Computed properties of Au2AlGaGe2Se8 (C2)

This crystal was modelled from AgGaGeSe4 (I-4; itself a constructed crystal) by replacing Ag by Au, then replacing 50% of the Ga by Al in an ordered pattern.

Method
Structure relaxed by HSE06 in the program VASP. Relaxed separately: r2SCAN (VASP) and the machine-learned potential PET-MAD-S 1.6.

Computing times, on virtual CPUs of a shared Intel Xeon server
Method | k-points | One run
HSE06 (VASP) | 3×3×2 | 10 min on 16 CPUs
r2SCAN (VASP) | 4×4×3 | 3.9 min on 4 CPUs
r2SCAN+D3(BJ) (VASP) | 4×4×3 | 9 min on 1 CPU
TM (VASP) | 4×4×3 | 72 min on 1 CPU
SCAN0 (VASP) | 2×2×2 | 4.8 min on 8 CPUs
PET-MAD-S 1.6 | n/a | under 1 s on 1 CPU
One run is the wall time to compute the 14-atom cell from scratch, at fixed geometry with those k-points, plus any analysis of its bands, orbitals and charges, which differs between methods. Semilocal runs correct the energies, forces and stresses of HSE06 (VASP) for a coarse k-mesh, and a single run's time leaves them out.

The HSE06 k-mesh is coarse, which can put its gap about 0.05 eV off.

Structure
Monoclinic, C2 (No. 5), with a = 8.118 Å, b = 10.649 Å, c = 8.121 Å, β = 90.0°
Al 2b (0, 0.5005, 1/2)
Ga 2a (0, 0.9994, 0)
Ge 4c (0.250, 0.2498, 0.750)
Se 4c (0.017, 0.1137, 0.741), 4c (0.017, 0.6143, 0.244), 4c (0.257, 0.3868, 0.519), 4c (0.259, 0.8849, 0.017)
Au 4c (0.249, 0.2505, 0.252)

Properties
Property | Method and value
Band gap (eV) | HSE06 gives 1.77, r2SCAN gives 1.16
Formation energy (eV/atom) | HSE06 gives −0.445, r2SCAN gives −0.426, PET-MAD-S 1.6 gives −0.424
Volume per atom (Å³) | HSE06 gives 25.07, r2SCAN gives 24.96, PET-MAD-S 1.6 gives 24.89
Bulk modulus (GPa) | PET-MAD-S 1.6 gives 40
Harmonic-mean electron mass (m_e) | HSE06 gives 0.160, r2SCAN gives 0.145

In HSE06 the gap is direct in this ordered cell; the valence edge is mainly Se p and Au d. SCAN0 typically makes a semiconductor's gap 0.7 eV too wide. The hybrid SCAN0 in the program VASP disagrees on the band gap, giving 2.54 eV. PBEsol in the program VASP disagrees on the band gap, giving 0.67 eV.

Stability
At 0 K, PET-MAD-S 1.6 finds no imaginary vibration in a supercell of 56 atoms.